Relaxed structures: P63/mmc Ti2AlN(0001) on F-43m ZnSe(111)B

7 cells of Ti2AlN(0001) on 4 of ZnSe(111)B, with [1-540] along [10-1]; the film is strained by +1.4% and +1.4% in the plane and −0.7% along its normal. The learned potential PET-MAD placed the film on the substrate, for up to three pairs of terminations. DFT then relaxed up to 6 Å on each side of the interface, with the rest of the substrate held and the rest of the film rigid, and the same atoms of each slab alone.

The interface (14 Al, 14 N, 28 Se, 28 Ti and 28 Zn atoms), relaxed in r2SCAN+rVV10:
112
Lattice="7.9828 0 0 3.9914 6.9133 0 0 0 48" pbc="T T F"
Se 9.933 5.75 6.674
Zn 11.704 6.755 8.146
Zn 9.974 3.702 8.192
Zn 8.177 6.793 8.222
Se 1.98 1.144 8.747
Zn 5.991 3.458 9.101
Se 5.993 1.154 9.337
Se 3.992 4.61 9.33
Se 7.986 4.613 9.351
Zn 1.994 1.152 11.401
Zn 3.996 4.604 11.748
Zn 5.989 1.159 11.754
Zn 7.978 4.607 11.763
Se 3.991 2.304 12.478
Se 7.983 2.304 12.478
Se 5.987 5.761 12.478
Se 9.979 5.761 12.478
Zn 3.991 2.304 14.922
Zn 7.983 2.304 14.922
Zn 5.987 5.761 14.922
Zn 9.979 5.761 14.922
Se 0 0 15.737
Se 3.991 0 15.737
Se 1.996 3.457 15.737
Se 5.987 3.457 15.737
Zn 0 0 18.181
Zn 3.991 0 18.181
Zn 1.996 3.457 18.181
Zn 5.987 3.457 18.181
Se 1.996 1.152 18.996
Se 5.987 1.152 18.996
Se 3.991 4.609 18.996
Se 7.983 4.609 18.996
Zn 1.996 1.152 21.44
Zn 5.987 1.152 21.44
Zn 3.991 4.609 21.44
Zn 7.983 4.609 21.44
Se 3.991 2.304 22.255
Se 7.983 2.304 22.255
Se 5.987 5.761 22.255
Se 9.979 5.761 22.255
Zn 4.051 2.199 24.67
Zn 8.047 2.407 24.67
Zn 5.877 5.759 24.668
Zn 9.985 5.761 24.771
Se 7.971 0.139 25.498
Se 2.13 3.403 25.501
Se 7.873 6.823 25.5
Se 5.988 3.453 25.556
Zn 3.026 0.041 27.875
Zn 0.515 0.826 27.875
Zn 2.473 2.62 27.882
Zn 5.991 3.453 28.007
Se 5.541 0.754 28.29
Se 8.542 4.419 28.282
Se 3.874 5.183 28.285
Ti 2.003 1.156 30.115
Ti 7.164 0.149 30.169
Ti 4.847 2.167 30.205
Ti 7.683 3.119 30.205
Ti 2.533 4.111 30.169
Ti 5.445 5.103 30.196
Ti 8.282 6.124 30.159
N 3.701 0.848 31.314
N 6.543 1.805 31.314
N 9.403 2.787 31.311
N 4.276 3.811 31.318
N 7.149 4.77 31.316
N 9.982 5.768 31.305
N 4.87 6.752 31.317
Ti 5.415 0.502 32.451
Ti 8.267 1.474 32.458
Ti 3.125 2.486 32.461
Ti 5.987 3.465 32.482
Ti 8.83 4.445 32.463
Ti 3.708 5.434 32.455
Ti 6.568 6.432 32.451
Al 7.125 0.172 34.683
Al 1.993 1.159 34.683
Al 4.844 2.147 34.683
Al 7.695 3.135 34.683
Al 2.563 4.122 34.683
Al 5.414 5.11 34.683
Al 8.265 6.097 34.683
Ti 5.413 0.499 36.878
Ti 8.264 1.486 36.878
Ti 3.132 2.474 36.878
Ti 5.983 3.462 36.878
Ti 8.834 4.449 36.878
Ti 3.702 5.437 36.878
Ti 6.553 6.425 36.878
N 3.703 0.828 38.018
N 6.554 1.815 38.018
N 9.405 2.803 38.018
N 4.273 3.791 38.018
N 7.124 4.778 38.018
N 9.975 5.766 38.018
N 4.843 6.753 38.018
Ti 7.125 0.167 39.178
Ti 1.994 1.154 39.178
Ti 4.845 2.142 39.178
Ti 7.696 3.13 39.178
Ti 2.564 4.117 39.178
Ti 5.415 5.105 39.178
Ti 8.266 6.093 39.178
Al 5.42 0.493 41.396
Al 8.271 1.481 41.396
Al 3.139 2.468 41.396
Al 5.99 3.456 41.396
Al 8.841 4.444 41.396
Al 3.71 5.431 41.396
Al 6.561 6.419 41.396

The strained slab of P63/mmc Ti2AlN(0001) alone (14 Al, 14 N and 28 Ti atoms), relaxed in r2SCAN+rVV10:
56
Lattice="7.9828 0 0 3.9914 6.9133 0 0 0 25.6" pbc="T T F"
Ti 7.149 0.175 7.189
Ti 2.017 1.163 7.189
Ti 4.868 2.151 7.189
Ti 7.719 3.138 7.189
Ti 2.587 4.126 7.189
Ti 5.438 5.114 7.189
Ti 8.289 6.101 7.189
N 3.72 0.828 8.3
N 6.571 1.815 8.3
N 9.422 2.803 8.3
N 4.29 3.791 8.3
N 7.141 4.778 8.3
N 9.992 5.766 8.3
N 4.86 6.753 8.3
Ti 5.428 0.494 9.454
Ti 8.279 1.481 9.454
Ti 3.147 2.469 9.454
Ti 5.998 3.457 9.454
Ti 8.849 4.444 9.454
Ti 3.717 5.432 9.454
Ti 6.568 6.419 9.454
Al 7.133 0.172 11.682
Al 2.002 1.159 11.682
Al 4.853 2.147 11.682
Al 7.704 3.135 11.682
Al 2.572 4.122 11.682
Al 5.423 5.11 11.682
Al 8.274 6.097 11.682
Ti 5.422 0.499 13.878
Ti 8.273 1.486 13.878
Ti 3.141 2.474 13.878
Ti 5.992 3.462 13.878
Ti 8.843 4.449 13.878
Ti 3.711 5.437 13.878
Ti 6.562 6.425 13.878
N 3.712 0.828 15.018
N 6.563 1.815 15.018
N 9.414 2.803 15.018
N 4.282 3.791 15.018
N 7.133 4.778 15.018
N 9.984 5.766 15.018
N 4.852 6.753 15.018
Ti 7.134 0.167 16.178
Ti 2.002 1.154 16.178
Ti 4.853 2.142 16.178
Ti 7.704 3.13 16.178
Ti 2.572 4.117 16.178
Ti 5.423 5.105 16.178
Ti 8.274 6.093 16.178
Al 5.429 0.493 18.395
Al 8.28 1.481 18.395
Al 3.148 2.468 18.395
Al 5.999 3.456 18.395
Al 8.85 4.444 18.395
Al 3.718 5.431 18.395
Al 6.569 6.419 18.395

The interface (14 Al, 14 N, 28 Se, 28 Ti and 28 Zn atoms), relaxed in r2SCAN+rVV10:
112
Lattice="7.9828 0 0 3.9914 6.9133 0 0 0 48" pbc="T T F"
Zn 7.977 2.47 7.431
Zn 6.133 5.679 7.427
Zn 9.837 5.685 7.43
Se 0.002 0.001 7.542
Se 3.99 0.205 7.5
Se 2.165 3.359 7.498
Se 5.807 3.357 7.497
Zn 3.992 0.012 9.946
Zn 2.005 3.452 9.946
Zn 5.976 3.452 9.944
Zn 0.001 0.002 10.029
Se 1.999 1.155 10.809
Se 5.983 1.155 10.809
Se 3.99 4.605 10.809
Se 7.981 4.609 10.79
Zn 1.996 1.152 13.247
Zn 5.987 1.152 13.247
Zn 3.991 4.609 13.247
Zn 7.983 4.609 13.247
Se 3.991 2.304 14.062
Se 7.983 2.304 14.062
Se 5.987 5.761 14.062
Se 9.979 5.761 14.062
Zn 3.991 2.304 16.506
Zn 7.983 2.304 16.506
Zn 5.987 5.761 16.506
Zn 9.979 5.761 16.506
Se 0 0 17.321
Se 3.991 0 17.321
Se 1.996 3.457 17.321
Se 5.987 3.457 17.321
Zn 0 0 19.765
Zn 3.991 0 19.765
Zn 1.996 3.457 19.765
Zn 5.987 3.457 19.765
Se 1.996 1.152 20.58
Se 5.987 1.152 20.58
Se 3.991 4.609 20.58
Se 7.983 4.609 20.58
Zn 1.996 1.152 23.024
Zn 5.987 1.152 23.024
Zn 3.991 4.609 23.024
Zn 7.983 4.609 23.024
Se 9.982 5.743 23.547
Se 5.986 5.76 23.663
Se 3.965 2.264 24.047
Se 8.008 2.373 24.073
Zn 10.227 6.475 25.746
Zn 6.166 5.804 25.955
Zn 3.796 2.05 26.738
Zn 8.36 2.949 26.922
Se 2.532 4.266 27.086
Zn 6.266 1.31 27.217
Se 5.718 3.841 27.232
Se 0.917 0.388 27.286
Se 8.073 6.197 27.353
Ti 1.671 1.853 29.248
Ti 3.974 3.734 29.188
Ti 9.066 4.756 29.203
Ti 6.218 5.783 29.155
Ti 4.546 0.847 29.294
Ti 6.835 2.82 29.32
Ti 11.364 6.787 29.309
N 1.107 0.194 30.413
N 3.38 2.144 30.421
N 5.676 4.136 30.413
N 10.815 5.117 30.359
N 7.941 6.11 30.42
N 6.241 1.169 30.475
N 8.528 3.143 30.462
Ti 2.812 0.505 31.55
Ti 2.257 3.493 31.536
Ti 7.382 4.478 31.55
Ti 4.538 5.442 31.539
Ti 7.962 1.496 31.579
Ti 5.095 2.492 31.556
Ti 9.664 6.421 31.563
Al 4.533 0.846 33.775
Al 1.682 1.834 33.775
Al 6.814 2.821 33.775
Al 3.963 3.809 33.775
Al 9.095 4.797 33.775
Al 6.244 5.784 33.775
Al 11.376 6.772 33.775
Ti 2.821 0.519 35.971
Ti 7.953 1.507 35.971
Ti 5.102 2.494 35.971
Ti 2.251 3.482 35.971
Ti 7.383 4.47 35.971
Ti 4.532 5.457 35.971
Ti 9.664 6.445 35.971
N 1.111 0.19 37.111
N 6.243 1.178 37.111
N 3.392 2.165 37.111
N 8.524 3.153 37.111
N 5.673 4.141 37.111
N 10.805 5.128 37.111
N 7.954 6.116 37.111
Ti 4.534 0.851 38.271
Ti 1.683 1.839 38.271
Ti 6.815 2.826 38.271
Ti 3.964 3.814 38.271
Ti 9.095 4.801 38.271
Ti 6.244 5.789 38.271
Ti 11.376 6.777 38.271
Al 2.829 0.525 40.489
Al 7.96 1.512 40.489
Al 5.11 2.5 40.489
Al 2.259 3.488 40.489
Al 7.39 4.475 40.489
Al 4.539 5.463 40.489
Al 9.671 6.45 40.489
